Relaxed crystal structures

BaCrO3 (P63/mmc), relaxed in r2SCAN+U:
{"group": "P6_3/mmc", "cell": {"a": 5.658, "c": 9.267}, "sites": [["Ba", "2a", 0, 0, 0], ["Ba", "2c", "1/3", "2/3", 0.25], ["Cr", "4f", "1/3", "2/3", 0.6103], ["O", "6g", 0.5, 0, 0], ["O", "6h", 0.8126, 0.6252, 0.25]]}

Na2CrO3 (Fddd), relaxed in r2SCAN+U:
{"group": "Fddd", "origin": 2, "cell": {"a": 6.313, "b": 8.805, "c": 17.814}, "sites": [["Cr", "16g", 0.125, 0.125, 0.7125], ["Na", "16g", 0.125, 0.125, 0.0487], ["Na", "16g", 0.125, 0.125, 0.8823], ["O", "16e", 0.8186, 0.125, 0.125], ["O", "32h", 0.6503, 0.3556, 0.0291]]}

Cr5O12 (P622), relaxed in r2SCAN+U:
{"group": "P622", "cell": {"a": 8.256, "c": 4.275}, "sites": [["Cr", "2c", "1/3", "2/3", 0], ["Cr", "3g", 0.5, 0, 0.5], ["O", "12n", 0.6718, 0.1365, 0.2616]]}

Tl2Cr2O7 (I41/a), relaxed in r2SCAN+U:
{"group": "I4_1/a", "origin": 2, "cell": {"a": 7.069, "c": 9.925}, "sites": [["Cr", "8c", 0, 0, 0], ["Tl", "8d", 0, 0, 0.5], ["O", "4b", 0, 0.25, 0.625], ["O", "8e", 0, 0.25, 0.9227], ["O", "16f", 0.1924, 0.0494, 0.1359]]}

Cr3Ge5O16 (Imm2), relaxed in r2SCAN+U:
{"group": "Imm2", "cell": {"a": 6.224, "b": 6.228, "c": 11.603}, "sites": [["Cr", "2a", 0, 0, 0], ["Ge", "2a", 0, 0, 0.2501], ["Ge", "2a", 0, 0, 0.5002], ["Ge", "2a", 0, 0, 0.75], ["Cr", "2b", 0, 0.5, 0.1256], ["Cr", "2b", 0, 0.5, 0.3749], ["Ge", "2b", 0, 0.5, 0.6255], ["Ge", "2b", 0, 0.5, 0.8747], ["O", "4d", 0, 0.3038, 0.9983], ["O", "4d", 0, 0.3027, 0.249], ["O", "4d", 0, 0.3035, 0.5033], ["O", "4d", 0, 0.3048, 0.751], ["O", "4c", 0.1961, 0, 0.1273], ["O", "4c", 0.1945, 0, 0.3762], ["O", "4c", 0.1953, 0, 0.6253], ["O", "4c", 0.1972, 0, 0.8727]]}

CrGeO4 (I41/a), relaxed in r2SCAN+U:
{"group": "I4_1/a", "origin": 2, "cell": {"a": 8.787, "c": 5.836}, "sites": [["Cr", "8c", 0, 0, 0], ["Ge", "8d", 0, 0, 0.5], ["O", "16f", 0.1502, 0.1521, -0.0043], ["O", "16f", 0.1532, 0.151, 0.5039]]}
